Relaxed crystal structures

CoSn (P6/mmm), relaxed in PBE:
{"group": "P6/mmm", "cell": {"a": 5.295, "c": 4.232}, "sites": [["Co", "3f", 0.5, 0, 0], ["Sn", "1a", 0, 0, 0], ["Sn", "2d", "1/3", "2/3", 0.5]]}

Co3InSnS2 (R-3m), relaxed in PBE:
{"group": "R-3m", "cell": {"a": 5.303, "c": 13.644}, "sites": [["Co", "9d", 0.5, 0, 0.5], ["In", "3a", 0, 0, 0], ["Sn", "3b", 0, 0, 0.5], ["S", "6c", 0, 0, 0.2784]]}

Co3GaSnS2 (R-3m), relaxed in PBE:
{"group": "R-3m", "cell": {"a": 5.21, "c": 13.302}, "sites": [["Co", "9d", 0.5, 0, 0.5], ["Sn", "3a", 0, 0, 0], ["Ga", "3b", 0, 0, 0.5], ["S", "6c", 0, 0, 0.2815]]}

Co3GaSnS2 (R-3m), relaxed in PBE:
{"group": "R-3m", "cell": {"a": 5.29, "c": 12.956}, "sites": [["Co", "9d", 0.5, 0, 0.5], ["Ga", "3a", 0, 0, 0], ["Sn", "3b", 0, 0, 0.5], ["S", "6c", 0, 0, 0.2826]]}

Co3GaSnS2 (R3m), relaxed in PBE:
{"group": "R3m", "cell": {"a": 5.255, "c": 26.202}, "sites": [["Co", "9b", 0.5011, 0.4989, 0.2509], ["Co", "9b", 0.4994, 0.5006, 0.7477], ["Ga", "3a", 0, 0, -0.0021], ["Sn", "3a", 0, 0, 0.5005], ["Ga", "3a", 0, 0, 0.2536], ["Sn", "3a", 0, 0, 0.7457], ["S", "3a", 0, 0, 0.1397], ["S", "3a", 0, 0, 0.3565], ["S", "3a", 0, 0, 0.6407], ["S", "3a", 0, 0, 0.8596]]}
